Relaxed structures from a DFT study of the reaction O-H* + InEt3 → O-InEt2* + C2H6 (first ligand exchange) on hydroxylated β-Ga2O3(010), with 5.8 terminal OH and 5.8 bridging OH per nm²

They can include metastable forms and reference structures, such as a clean host or a free molecule. Learned potentials proposed many of the starting structures, and made any amorphous part.

A molecule (C6H15In), relaxed in r2SCAN+rVV10:
22
C6H15In
In -0.023 0.052 0.035
C -2.824 -0.241 -1.363
C -2.037 -0.771 -0.167
H -3.824 -0.682 -1.43
H -2.317 -0.454 -2.307
H -2.954 0.842 -1.314
H -1.938 -1.86 -0.216
H -2.568 -0.57 0.769
C 0.669 -1.724 2.533
C 1.256 -0.599 1.683
H 0.48 -2.622 1.94
H 1.333 -2.014 3.353
H -0.286 -1.436 2.979
H 2.221 -0.892 1.258
H 1.464 0.284 2.296
C 2.209 1.83 -1.273
C 0.718 1.526 -1.399
H 2.463 2.205 -0.279
H 2.819 0.939 -1.437
H 2.541 2.583 -1.996
H 0.473 1.168 -2.404
H 0.124 2.435 -1.26

A slab (C6Ga48H47InO88), relaxed in r2SCAN+rVV10 with the first 64 atoms held:
190
Lattice="11.595 0 0 -2.9132 11.8541 0 0 0 30" pbc="T T F"
H 0.086 2.013 6
H 5.876 2.017 6.003
H 3.481 5.823 6.08
H 9.279 5.826 6.08
H 0.776 6.104 6.14
H 6.575 6.106 6.142
H 3.143 9.469 6.338
H 8.938 9.467 6.337
O 2.661 6.245 6.365
O 8.458 6.245 6.366
O -0.102 5.953 6.536
O 5.697 5.956 6.537
O 2.764 10.25 6.752
O 8.56 10.249 6.75
O -0.211 1.915 6.909
O 5.583 1.913 6.912
H -0.789 7.461 7.335
H 5.008 7.463 7.335
H 4.661 0.448 7.402
H 10.461 0.448 7.402
H -1.98 11.414 7.382
H 3.818 11.414 7.382
H 4.384 3.201 7.571
H 10.173 3.206 7.567
Ga 0.117 4.928 8.009
Ga 5.914 4.929 8.009
Ga 2.827 6.977 7.999
Ga 8.624 6.977 8
O 1.466 0.061 8.066
O 7.263 0.061 8.067
O -1.32 7.886 8.054
O 4.477 7.888 8.054
O 1.3 11.826 8.139
O 7.098 11.827 8.137
O 1.547 3.789 8.156
O 7.344 3.789 8.156
O 4.306 3.982 8.152
O 10.102 3.982 8.155
O 1.374 8.075 8.207
O 7.172 8.075 8.207
Ga 1.709 9.922 8.244
Ga 7.506 9.922 8.243
Ga 1.116 1.959 8.26
Ga 6.912 1.959 8.261
Ga 2.921 4.041 9.534
Ga 8.717 4.042 9.535
Ga 4.236 1.048 9.645
Ga 10.034 1.049 9.644
O 2.686 2.036 9.598
O 8.483 2.036 9.598
O 0.06 5.902 9.586
O 5.857 5.903 9.587
O 2.857 5.961 9.554
O 8.654 5.961 9.555
Ga -0.029 7.827 9.558
Ga 5.768 7.827 9.558
O 0.17 9.835 9.603
O 5.967 9.835 9.604
Ga -1.381 10.825 9.586
Ga 4.416 10.825 9.586
O 2.834 9.941 9.747
O 8.632 9.941 9.747
O 0.026 1.931 9.768
O 5.823 1.93 9.769
O 4.149 3.981 11.049
O 9.949 3.978 11.048
O -1.293 7.878 11.039
O 4.506 7.878 11.041
O 1.54 3.85 11.134
O 7.341 3.846 11.136
Ga -0.036 4.843 11.074
Ga 5.763 4.837 11.069
Ga 2.898 7.002 11.073
Ga 8.696 6.999 11.075
O 1.331 8.014 11.139
O 7.128 8.01 11.139
O 4.275 0.049 11.189
O 10.075 0.047 11.186
Ga 1.328 1.874 11.218
Ga 7.126 1.868 11.222
Ga 1.551 9.993 11.214
Ga 7.345 9.989 11.21
O -1.405 11.819 11.151
O 4.397 11.814 11.157
Ga 2.984 4.05 12.566
Ga 8.789 4.037 12.566
O 0.045 5.902 12.579
O 5.847 5.894 12.573
O 2.81 5.966 12.596
O 8.617 5.954 12.594
Ga -0.125 7.819 12.563
Ga 5.672 7.813 12.568
O 0.094 9.802 12.645
O 5.89 9.8 12.644
Ga 4.355 1.07 12.73
Ga 10.148 1.058 12.731
O 5.974 1.922 12.748
O 2.773 2.062 12.651
O 8.574 2.055 12.659
O 2.708 9.943 12.747
O 8.505 9.938 12.74
Ga -1.478 10.807 12.696
Ga 4.321 10.812 12.713
O 0.164 1.931 12.751
O 4.281 3.999 14.005
O 10.094 3.987 14.008
O 4.384 7.85 14.019
O -1.417 7.861 14.01
Ga 0.075 4.892 14.104
Ga 5.872 4.878 14.091
Ga 2.797 6.967 14.14
Ga 8.6 6.959 14.134
Ga 1.418 1.905 14.234
O 1.63 3.908 14.169
O 7.435 3.899 14.183
O 7.044 7.943 14.152
O 1.243 7.961 14.167
Ga 7.237 9.947 14.224
Ga 1.442 9.968 14.232
O -1.427 11.83 14.235
O 4.271 0.038 14.251
O 10.079 0.027 14.253
Ga 7.222 1.889 14.265
O 4.372 11.822 14.265
Ga 3.197 3.997 15.533
Ga 8.994 4.005 15.526
Ga 5.498 7.842 15.534
Ga -0.306 7.865 15.524
O 2.781 2.156 15.616
O 8.627 2.156 15.625
O 0.111 5.975 15.61
O 5.91 5.953 15.597
O 0.029 9.715 15.601
O 5.839 9.687 15.576
O 5.85 1.95 15.663
O 2.863 5.893 15.667
O 8.662 5.893 15.666
O 2.73 9.898 15.739
O 8.538 9.874 15.745
Ga 4.224 1.037 15.813
Ga 10.032 1.002 15.829
O 0.093 1.947 15.779
Ga -1.425 10.809 15.777
Ga 4.39 10.789 15.808
H 5.767 2.744 16.23
H -0.348 5.5 16.341
H 5.488 5.46 16.339
H 3.375 6.395 16.367
H 9.18 6.407 16.359
H 7.983 10.309 16.443
H 0.667 1.531 16.465
H 2.199 10.298 16.467
H -0.713 3.389 16.81
O 4.561 4.004 16.831
O 10.26 4.127 16.929
O -1.389 7.536 16.992
O 4.449 7.507 17.026
O -1.425 11.849 17.272
O 1.481 11.849 17.277
O 7.32 11.766 17.259
H -1.84 8.299 17.364
O 4.583 11.502 17.442
H 4.115 8.274 17.497
H 1.454 4.266 17.566
H 7.405 4.451 17.644
H 6.714 0.124 17.746
H 0.619 11.744 17.706
H 6.447 11.651 17.682
H 4.281 4.013 17.752
H -2.249 11.724 17.767
H 2.68 5.129 18.501
H 0.533 6.44 18.533
C 1.711 4.618 18.577
H 6.268 5.42 18.561
C 7.178 4.817 18.656
H 8.475 6.55 18.724
H 8.498 1.814 18.778
H 11.032 1.931 19.1
C 0.627 5.535 19.14
H 1.851 3.721 19.188
H 6.934 3.933 19.25
In 10.257 4.549 19.239
C 8.336 5.607 19.261
C 8.979 1.721 19.757
C 10.335 2.423 19.79
H 9.048 0.648 19.973
H 0.914 5.865 20.143
H 8.094 5.88 20.292
H 8.29 2.151 20.489
H 10.791 2.33 20.781

A slab (C6Ga48H47InO88), relaxed in r2SCAN+rVV10 with the first 64 atoms held:
190
Lattice="11.595 0 0 -2.9132 11.8541 0 0 0 30" pbc="T T F"
H 0.086 2.013 6
H 5.876 2.017 6.003
H 3.481 5.823 6.08
H 9.279 5.826 6.08
H 0.776 6.104 6.14
H 6.575 6.106 6.142
H 3.143 9.469 6.338
H 8.938 9.467 6.337
O 2.661 6.245 6.365
O 8.458 6.245 6.366
O -0.102 5.953 6.536
O 5.697 5.956 6.537
O 2.764 10.25 6.752
O 8.56 10.249 6.75
O -0.211 1.915 6.909
O 5.583 1.913 6.912
H -0.789 7.461 7.335
H 5.008 7.463 7.335
H 4.661 0.448 7.402
H 10.461 0.448 7.402
H -1.98 11.414 7.382
H 3.818 11.414 7.382
H 4.384 3.201 7.571
H 10.173 3.206 7.567
Ga 0.117 4.928 8.009
Ga 5.914 4.929 8.009
Ga 2.827 6.977 7.999
Ga 8.624 6.977 8
O 1.466 0.061 8.066
O 7.263 0.061 8.067
O -1.32 7.886 8.054
O 4.477 7.888 8.054
O 1.3 11.826 8.139
O 7.098 11.827 8.137
O 1.547 3.789 8.156
O 7.344 3.789 8.156
O 4.306 3.982 8.152
O 10.102 3.982 8.155
O 1.374 8.075 8.207
O 7.172 8.075 8.207
Ga 1.709 9.922 8.244
Ga 7.506 9.922 8.243
Ga 1.116 1.959 8.26
Ga 6.912 1.959 8.261
Ga 2.921 4.041 9.534
Ga 8.717 4.042 9.535
Ga 4.236 1.048 9.645
Ga 10.034 1.049 9.644
O 2.686 2.036 9.598
O 8.483 2.036 9.598
O 0.06 5.902 9.586
O 5.857 5.903 9.587
O 2.857 5.961 9.554
O 8.654 5.961 9.555
Ga -0.029 7.827 9.558
Ga 5.768 7.827 9.558
O 0.17 9.835 9.603
O 5.967 9.835 9.604
Ga -1.381 10.825 9.586
Ga 4.416 10.825 9.586
O 2.834 9.941 9.747
O 8.632 9.941 9.747
O 0.026 1.931 9.768
O 5.823 1.93 9.769
O 4.15 3.981 11.049
O 9.949 3.977 11.047
O -1.293 7.881 11.038
O 4.506 7.877 11.04
O 1.54 3.848 11.133
O 7.341 3.846 11.136
Ga -0.036 4.841 11.072
Ga 5.764 4.838 11.071
Ga 2.898 7.002 11.073
Ga 8.696 7.001 11.074
O 1.332 8.015 11.14
O 7.128 8.011 11.138
O 4.275 0.049 11.189
O 10.074 0.047 11.186
Ga 1.328 1.873 11.217
Ga 7.125 1.869 11.223
Ga 1.552 9.994 11.215
Ga 7.344 9.989 11.21
O -1.404 11.819 11.151
O 4.396 11.814 11.158
Ga 2.985 4.047 12.565
Ga 8.788 4.038 12.566
O 0.043 5.904 12.574
O 5.848 5.895 12.577
O 2.808 5.962 12.593
O 8.619 5.955 12.592
Ga -0.125 7.821 12.564
Ga 5.67 7.813 12.568
O 0.094 9.804 12.646
O 5.887 9.8 12.645
Ga 4.356 1.068 12.731
Ga 10.147 1.058 12.731
O 0.164 1.929 12.749
O 2.776 2.061 12.652
O 8.573 2.056 12.66
O 8.503 9.937 12.739
Ga -1.48 10.806 12.695
Ga 4.321 10.816 12.716
O 5.973 1.924 12.75
O 2.707 9.948 12.751
O 4.286 4.005 14.009
O 10.095 3.978 14.004
O 4.377 7.843 14.013
O -1.419 7.868 14.008
Ga 0.075 4.887 14.093
Ga 5.876 4.887 14.101
Ga 2.791 6.96 14.139
Ga 8.599 6.966 14.129
Ga 1.416 1.902 14.233
O 1.63 3.904 14.161
O 7.435 3.902 14.187
O 7.038 7.942 14.153
O 1.243 7.963 14.168
Ga 7.235 9.946 14.226
Ga 1.443 9.97 14.238
O -1.424 11.829 14.234
O 4.271 0.042 14.256
O 10.075 0.026 14.251
Ga 7.223 1.895 14.266
O 4.373 11.829 14.268
Ga 3.198 4.001 15.527
Ga 9.003 4.005 15.528
Ga 5.479 7.845 15.536
Ga -0.307 7.861 15.523
O 2.779 2.163 15.62
O 8.629 2.16 15.631
O 0.096 5.969 15.594
O 5.899 5.96 15.615
O 0.03 9.711 15.603
O 5.83 9.685 15.578
O 5.845 1.963 15.664
O 2.833 5.884 15.669
O 8.668 5.891 15.652
O 8.536 9.867 15.74
Ga 4.221 1.044 15.818
Ga 10.032 1.001 15.829
O 0.094 1.942 15.779
O 2.729 9.916 15.752
Ga -1.428 10.8 15.773
Ga 4.392 10.801 15.814
H 5.794 2.737 16.257
H -0.374 5.492 16.321
H 9.179 6.404 16.35
H 5.466 5.464 16.351
H 3.349 6.406 16.359
H 7.984 10.309 16.439
H 0.669 1.516 16.459
H 2.195 10.333 16.471
H -0.699 3.412 16.856
O 4.523 4.035 16.864
O 10.269 4.15 16.934
O -1.376 7.517 16.997
O 4.362 7.524 16.985
O 7.326 11.74 17.239
O 4.4 -0.001 17.278
O -1.405 11.845 17.261
H -1.796 8.273 17.416
H 3.975 8.298 17.404
O 4.598 11.538 17.438
H 6.729 0.158 17.743
H 7.311 4.587 17.696
H 6.457 11.621 17.666
H 0.622 11.741 17.702
H 4.25 4.095 17.784
H -2.214 11.733 17.782
H 0.937 5.553 18.044
H 7.796 7.05 18.026
H 6.16 6.69 18.569
C 7.552 4.987 18.694
H 0.269 2.034 18.758
C 7.217 6.477 18.758
H 9.309 1.696 18.956
C 0.977 5.463 19.134
In 9.621 4.402 19.181
H 1.309 4.445 19.362
H 6.907 4.426 19.38
H 1.77 6.142 19.473
H -0.672 6.801 19.547
C -0.249 1.82 19.7
C 9.889 2.279 19.679
H 7.46 6.894 19.739
C -0.374 5.778 19.784
H -0.144 0.742 19.879
H 0.32 2.33 20.482
H 9.424 2.088 20.652
H -0.282 5.719 20.873

A slab (C6Ga48H47InO88), relaxed in r2SCAN+rVV10 with the first 64 atoms held:
190
Lattice="11.595 0 0 -2.9132 11.8541 0 0 0 30" pbc="T T F"
H 0.086 2.013 6
H 5.876 2.017 6.003
H 3.481 5.823 6.08
H 9.279 5.826 6.08
H 0.776 6.104 6.14
H 6.575 6.106 6.142
H 3.143 9.469 6.338
H 8.938 9.467 6.337
O 2.661 6.245 6.365
O 8.458 6.245 6.366
O -0.102 5.953 6.536
O 5.697 5.956 6.537
O 2.764 10.25 6.752
O 8.56 10.249 6.75
O -0.211 1.915 6.909
O 5.583 1.913 6.912
H -0.789 7.461 7.335
H 5.008 7.463 7.335
H 4.661 0.448 7.402
H 10.461 0.448 7.402
H -1.98 11.414 7.382
H 3.818 11.414 7.382
H 4.384 3.201 7.571
H 10.173 3.206 7.567
Ga 0.117 4.928 8.009
Ga 5.914 4.929 8.009
Ga 2.827 6.977 7.999
Ga 8.624 6.977 8
O 1.466 0.061 8.066
O 7.263 0.061 8.067
O -1.32 7.886 8.054
O 4.477 7.888 8.054
O 1.3 11.826 8.139
O 7.098 11.827 8.137
O 1.547 3.789 8.156
O 7.344 3.789 8.156
O 4.306 3.982 8.152
O 10.102 3.982 8.155
O 1.374 8.075 8.207
O 7.172 8.075 8.207
Ga 1.709 9.922 8.244
Ga 7.506 9.922 8.243
Ga 1.116 1.959 8.26
Ga 6.912 1.959 8.261
Ga 2.921 4.041 9.534
Ga 8.717 4.042 9.535
Ga 4.236 1.048 9.645
Ga 10.034 1.049 9.644
O 2.686 2.036 9.598
O 8.483 2.036 9.598
O 0.06 5.902 9.586
O 5.857 5.903 9.587
O 2.857 5.961 9.554
O 8.654 5.961 9.555
Ga -0.029 7.827 9.558
Ga 5.768 7.827 9.558
O 0.17 9.835 9.603
O 5.967 9.835 9.604
Ga -1.381 10.825 9.586
Ga 4.416 10.825 9.586
O 2.834 9.941 9.747
O 8.632 9.941 9.747
O 0.026 1.931 9.768
O 5.823 1.93 9.769
O 9.95 3.976 11.045
O -1.293 7.881 11.037
O 4.506 7.877 11.042
O 1.54 3.849 11.135
O 7.34 3.846 11.134
O 4.149 3.983 11.051
Ga -0.036 4.843 11.074
Ga 5.764 4.839 11.071
Ga 2.898 7.001 11.074
Ga 8.696 7.002 11.072
O 1.331 8.014 11.139
O 7.128 8.011 11.139
O 4.274 0.05 11.189
O 10.075 0.047 11.186
Ga 1.328 1.874 11.219
Ga 7.125 1.867 11.221
Ga 1.552 9.994 11.214
Ga 7.345 9.989 11.211
O -1.405 11.82 11.151
O 4.396 11.813 11.158
Ga 2.985 4.05 12.568
Ga 8.788 4.036 12.56
O 0.045 5.904 12.578
O 5.847 5.895 12.577
O 2.81 5.965 12.596
O 8.617 5.952 12.587
Ga -0.124 7.821 12.562
Ga 5.67 7.813 12.569
O 0.093 9.804 12.645
O 5.888 9.799 12.645
Ga 4.354 1.068 12.732
Ga 10.148 1.057 12.731
O 5.972 1.922 12.748
O 2.774 2.063 12.653
O 8.574 2.054 12.656
O 2.707 9.944 12.748
O 8.503 9.94 12.743
Ga -1.479 10.808 12.697
Ga 4.321 10.813 12.715
O 0.165 1.929 12.751
O 4.282 4.004 14.012
O 10.1 3.983 13.997
O 4.383 7.846 14.021
O -1.422 7.863 14.001
Ga 0.076 4.897 14.103
Ga 5.874 4.882 14.097
Ga 2.794 6.969 14.14
Ga 8.597 6.958 14.125
Ga 1.416 1.906 14.237
O 1.629 3.91 14.171
O 7.435 3.898 14.177
O 7.042 7.942 14.156
O 1.239 7.961 14.164
Ga 7.236 9.947 14.228
Ga 1.441 9.968 14.235
O -1.426 11.831 14.237
O 4.27 0.039 14.255
O 10.077 0.026 14.253
Ga 7.22 1.89 14.263
O 4.37 11.824 14.267
Ga 3.197 4.002 15.537
Ga 9.001 4.002 15.512
Ga 5.494 7.841 15.539
Ga -0.319 7.864 15.52
O 2.78 2.161 15.619
O 8.625 2.157 15.622
O 5.907 5.949 15.611
O 8.659 5.883 15.65
O 0.104 5.979 15.613
O 0.027 9.71 15.601
O 5.835 9.687 15.578
O 5.841 1.962 15.659
O 2.852 5.896 15.669
O 2.73 9.902 15.742
Ga 4.22 1.04 15.817
Ga 10.028 1.001 15.829
O 0.091 1.941 15.782
O 8.536 9.877 15.755
Ga -1.425 10.807 15.778
Ga 4.389 10.793 15.812
H 5.782 2.738 16.248
H -0.361 5.497 16.338
H 5.463 5.46 16.346
H 9.177 6.406 16.342
H 3.363 6.401 16.368
H 7.981 10.327 16.448
H 0.665 1.518 16.465
H 2.197 10.305 16.468
H -0.709 3.392 16.809
O 4.533 4.027 16.865
O 10.261 4.129 16.916
O -1.435 7.541 16.97
O 4.436 7.511 17.023
O 7.314 11.752 17.249
O 1.511 0.004 17.262
H -1.952 8.298 17.26
O 1.489 11.849 17.276
O 4.582 11.526 17.439
H 4.103 8.28 17.493
H 1.32 4.398 17.645
H 6.702 0.127 17.745
H 6.442 11.634 17.672
H 0.627 11.741 17.706
H 4.228 4.087 17.776
H -2.197 11.725 17.8
H 7.787 5.517 18.073
H 2.471 5.327 18.605
C 1.546 4.734 18.667
H 0.262 6.483 18.725
H 0.343 1.828 18.9
H 9.367 1.883 19
C 8.09 5.529 19.128
In 10.037 4.509 19.226
H 8.798 7.591 19.222
H 1.765 3.837 19.251
C 0.392 5.542 19.268
H 7.058 7.434 19.489
H 7.365 4.896 19.65
C 8.029 6.957 19.67
C -0.229 1.697 19.824
C 9.999 2.374 19.75
H 11.296 0.617 20.004
H 0.637 5.814 20.298
H 0.384 2.119 20.625
H 9.468 2.258 20.701
H 8.199 6.981 20.749

A slab (C6Ga48H47InO88), relaxed in r2SCAN+rVV10 with the first 64 atoms held:
190
Lattice="11.595 0 0 -2.9132 11.8541 0 0 0 30" pbc="T T F"
H 0.086 2.013 6
H 5.876 2.017 6.003
H 3.481 5.823 6.08
H 9.279 5.826 6.08
H 0.776 6.104 6.14
H 6.575 6.106 6.142
H 3.143 9.469 6.338
H 8.938 9.467 6.337
O 2.661 6.245 6.366
O 8.458 6.245 6.366
O -0.102 5.953 6.536
O 5.697 5.956 6.538
O 8.56 10.249 6.75
O 2.764 10.25 6.752
O -0.211 1.915 6.909
O 5.583 1.913 6.912
H -0.789 7.461 7.334
H 5.008 7.463 7.335
H 4.661 0.448 7.402
H 10.461 0.448 7.402
H -1.98 11.414 7.382
H 3.818 11.414 7.382
H 4.384 3.201 7.571
H 10.173 3.206 7.567
Ga 0.117 4.928 8.009
Ga 5.914 4.929 8.009
Ga 2.827 6.977 7.999
Ga 8.624 6.977 8
O 1.466 0.061 8.066
O 7.262 0.062 8.067
O -1.32 7.886 8.054
O 4.476 7.888 8.054
O 1.3 11.826 8.138
O 7.098 11.827 8.137
O 1.547 3.789 8.156
O 7.344 3.789 8.156
O 4.306 3.982 8.152
O 10.102 3.982 8.155
O 1.374 8.075 8.206
O 7.172 8.075 8.206
Ga 1.709 9.922 8.244
Ga 7.506 9.922 8.244
Ga 1.116 1.959 8.26
Ga 6.912 1.959 8.261
Ga 2.921 4.041 9.534
Ga 8.717 4.042 9.535
Ga 4.236 1.048 9.644
Ga 10.034 1.049 9.644
O 2.686 2.036 9.598
O 8.483 2.036 9.598
O 0.06 5.902 9.586
O 5.857 5.903 9.587
O 2.857 5.961 9.554
O 8.654 5.961 9.554
Ga -0.03 7.827 9.558
Ga 5.768 7.827 9.558
O 0.17 9.834 9.603
O 5.967 9.835 9.604
Ga -1.381 10.825 9.586
Ga 4.416 10.825 9.586
O 2.834 9.941 9.747
O 8.632 9.941 9.747
O 0.026 1.931 9.768
O 5.823 1.93 9.769
O 4.148 3.977 11.045
O -1.291 7.879 11.041
O 4.504 7.884 11.042
O 1.54 3.848 11.133
O 7.338 3.845 11.134
O 9.946 3.978 11.051
Ga -0.038 4.839 11.071
Ga 5.762 4.833 11.061
Ga 2.897 7.004 11.069
Ga 8.696 7.003 11.072
O 1.331 8.015 11.138
O 7.128 8.015 11.14
O 4.277 0.05 11.191
O 10.074 0.048 11.189
Ga 1.329 1.866 11.221
Ga 7.127 1.867 11.223
Ga 1.551 9.995 11.215
Ga 7.348 9.994 11.213
O -1.402 11.812 11.157
O 4.396 11.812 11.159
Ga 2.976 4.042 12.556
Ga 8.784 4.038 12.571
O 0.05 5.9 12.573
O 5.84 5.903 12.557
O 2.821 5.965 12.591
O 8.611 5.958 12.586
Ga -0.121 7.819 12.566
Ga 5.672 7.82 12.563
O 0.094 9.803 12.646
Ga 4.352 1.065 12.738
Ga 10.152 1.063 12.735
O 0.171 1.924 12.744
O 5.972 1.919 12.748
O 2.772 2.057 12.656
O 8.575 2.056 12.659
O 5.89 9.799 12.652
O 2.711 9.936 12.748
O 8.504 9.943 12.747
Ga -1.475 10.811 12.714
Ga 4.321 10.813 12.717
O 4.278 3.995 13.989
O 10.08 4.013 14.018
O -1.406 7.851 14.016
O 4.397 7.85 14.044
Ga 0.073 4.894 14.097
Ga 5.875 4.861 14.052
Ga 2.805 6.979 14.123
Ga 8.612 6.955 14.128
O 1.633 3.912 14.175
O 7.437 3.903 14.162
O 1.245 7.947 14.155
O 7.055 7.942 14.161
Ga 1.444 9.959 14.235
Ga 7.247 9.97 14.235
O 4.274 0.032 14.261
O 10.06 0.039 14.26
Ga 1.405 1.888 14.261
Ga 7.214 1.892 14.264
O -1.434 11.823 14.264
O 4.363 11.821 14.272
Ga 3.192 3.983 15.503
Ga 8.998 4.004 15.547
Ga -0.302 7.85 15.538
Ga 5.566 7.827 15.513
O 0.017 1.974 15.643
O 5.816 1.977 15.641
O 2.778 2.152 15.627
O 8.574 2.168 15.642
O 5.879 5.918 15.566
O 0.116 5.955 15.619
O 0.046 9.693 15.587
O 5.845 9.684 15.586
O 2.857 5.904 15.656
O 8.656 5.903 15.664
O 2.751 9.857 15.738
O 8.543 9.895 15.735
Ga 4.212 1.024 15.831
Ga 10.003 1.031 15.832
Ga -1.4 10.801 15.816
Ga 4.394 10.785 15.812
H -0.024 2.739 16.244
H 5.818 2.719 16.269
H 5.416 5.405 16.276
H -0.349 5.467 16.342
H 3.381 6.345 16.358
H 9.177 6.41 16.359
H 2.22 10.261 16.465
H 8.014 10.299 16.465
O 4.48 4.078 16.863
O 10.332 4.051 16.881
O -1.365 7.512 17.019
O 4.684 7.497 17.152
O 1.54 11.841 17.287
O 7.323 11.845 17.285
H 7.118 4.79 17.35
H -1.782 8.277 17.429
O -1.23 11.544 17.44
O 4.558 11.496 17.454
H 4.374 8.304 17.581
H 0.855 0.083 17.741
H 0.671 11.69 17.701
H 6.455 11.68 17.696
H 6.649 0.052 17.751
H 4.182 4.123 17.779
H 9.997 4.115 17.781
H 7.364 8.647 17.887
H 2.281 5.786 18.139
C 7.166 4.871 18.44
H 8.135 5.327 18.675
H 7.791 2.782 18.768
H 6.059 3.039 18.876
C 7.563 8.67 18.966
C 7.027 3.497 19.099
In 5.597 6.314 19.099
C 2.41 6.033 19.197
H 8.39 7.979 19.151
H 7.918 9.681 19.199
H 2.401 7.124 19.264
H 5.529 9.011 19.642
H 3.685 4.342 19.692
H 1.511 5.677 19.711
C 3.688 5.436 19.789
C 6.324 8.268 19.766
H 7.099 3.56 20.188
H 6.551 8.243 20.835
H 3.701 5.609 20.871

A slab (Ga48H32O88), relaxed in r2SCAN+rVV10 with the first 64 atoms held:
168
Lattice="11.595 0 0 -2.9132 11.8541 0 0 0 30" pbc="T T F"
H 0.086 2.013 6
H 5.876 2.017 6.003
H 3.481 5.823 6.08
H 9.279 5.826 6.08
H 0.776 6.104 6.14
H 6.575 6.106 6.142
H 3.143 9.469 6.338
H 8.938 9.467 6.337
O 2.661 6.245 6.366
O 8.458 6.245 6.366
O -0.102 5.953 6.536
O 5.697 5.956 6.538
O 8.56 10.249 6.75
O 2.764 10.25 6.752
O -0.211 1.915 6.909
O 5.583 1.913 6.912
H -0.789 7.461 7.334
H 5.008 7.463 7.335
H 4.661 0.448 7.402
H 10.461 0.448 7.402
H -1.98 11.414 7.382
H 3.818 11.414 7.382
H 4.384 3.201 7.571
H 10.173 3.206 7.567
Ga 0.117 4.928 8.009
Ga 5.914 4.929 8.009
Ga 2.827 6.977 7.999
Ga 8.624 6.977 8
O 1.466 0.061 8.066
O 7.262 0.062 8.067
O -1.32 7.886 8.054
O 4.476 7.888 8.054
O 1.3 11.826 8.138
O 7.098 11.827 8.137
O 1.547 3.789 8.156
O 7.344 3.789 8.156
O 4.306 3.982 8.152
O 10.102 3.982 8.155
O 1.374 8.075 8.206
O 7.172 8.075 8.206
Ga 1.709 9.922 8.244
Ga 7.506 9.922 8.244
Ga 1.116 1.959 8.26
Ga 6.912 1.959 8.261
Ga 2.921 4.041 9.534
Ga 8.717 4.042 9.535
Ga 4.236 1.048 9.644
Ga 10.034 1.049 9.644
O 2.686 2.036 9.598
O 8.483 2.036 9.598
O 0.06 5.902 9.586
O 5.857 5.903 9.587
O 2.857 5.961 9.554
O 8.654 5.961 9.554
Ga -0.03 7.827 9.558
Ga 5.768 7.827 9.558
O 0.17 9.834 9.603
O 5.967 9.835 9.604
Ga -1.381 10.825 9.586
Ga 4.416 10.825 9.586
O 2.834 9.941 9.747
O 8.632 9.941 9.747
O 0.026 1.931 9.768
O 5.823 1.93 9.769
O 9.948 3.981 11.048
O -1.293 7.881 11.039
O 4.507 7.876 11.042
O 1.544 3.848 11.136
O 7.338 3.852 11.131
O 4.152 3.982 11.051
Ga -0.033 4.838 11.069
Ga 5.762 4.848 11.081
Ga 2.898 7.001 11.072
Ga 8.696 7.004 11.072
O 1.329 8.012 11.138
O 7.128 8.012 11.142
O 4.276 0.046 11.185
O 10.073 0.048 11.188
Ga 1.329 1.872 11.222
Ga 7.127 1.873 11.214
Ga 1.546 9.989 11.208
Ga 7.348 9.991 11.215
O -1.402 11.815 11.156
O 4.394 11.818 11.151
Ga 2.993 4.042 12.574
Ga 8.78 4.051 12.56
O 0.048 5.9 12.572
O 5.845 5.897 12.595
O 2.817 5.96 12.591
O 8.613 5.967 12.593
Ga -0.129 7.817 12.566
Ga 5.672 7.813 12.571
O 0.087 9.804 12.644
O 5.893 9.797 12.646
Ga 4.351 1.062 12.724
Ga 10.155 1.066 12.73
O 0.177 1.921 12.748
O 5.962 1.933 12.742
O 2.777 2.058 12.656
O 8.574 2.062 12.65
O 2.705 9.936 12.739
Ga -1.481 10.816 12.714
Ga 4.321 10.8 12.693
O 8.503 9.942 12.751
O 4.291 3.987 14.016
O 10.088 4.003 14.001
O -1.421 7.853 14.018
O 4.383 7.867 14.015
Ga 0.084 4.886 14.09
Ga 5.869 4.886 14.128
Ga 2.8 6.976 14.124
Ga 8.591 6.963 14.139
O 1.236 7.952 14.149
O 4.279 0.031 14.246
Ga 7.216 1.902 14.223
O 1.637 3.901 14.182
O 7.437 3.913 14.159
O 7.035 7.95 14.181
Ga 1.434 9.955 14.219
Ga 7.236 9.961 14.238
O 4.379 11.826 14.228
O 10.07 0.036 14.252
Ga 1.43 1.898 14.262
O -1.427 11.829 14.266
Ga 3.208 4.012 15.55
Ga 8.994 3.998 15.51
Ga 5.482 7.847 15.543
Ga -0.305 7.85 15.528
O 2.829 2.159 15.624
O 8.58 2.16 15.619
O 2.831 5.913 15.643
O 5.871 5.944 15.649
O 0.092 5.955 15.604
O 0.043 9.696 15.585
O 5.83 9.708 15.601
O 0.046 1.957 15.662
O 5.9 1.962 15.728
O 8.643 5.89 15.674
O 2.737 9.888 15.738
O 8.533 9.907 15.747
Ga 4.254 1.03 15.806
Ga 10.019 1.036 15.81
Ga -1.403 10.803 15.81
Ga 4.381 10.809 15.773
H -0.025 2.745 16.234
H -0.356 5.469 16.336
H 6.467 1.609 16.445
H 5.37 5.463 16.364
H 3.336 6.397 16.356
H 9.17 6.398 16.359
H 2.188 10.307 16.442
H 7.998 10.31 16.47
O 10.317 4.033 16.861
O 4.285 4.296 17.023
O -1.366 7.521 17.016
O 4.408 7.563 17.02
O 10.191 0.004 17.283
O 4.386 11.816 17.286
O 1.528 11.853 17.285
H 4.679 3.506 17.401
H -1.739 8.299 17.441
H 3.971 8.347 17.361
O -1.213 11.525 17.446
H 0.912 0.143 17.735
H 0.64 11.709 17.665
H 3.533 11.735 17.738
H 6.41 11.735 17.697
H 10.022 4.029 17.775
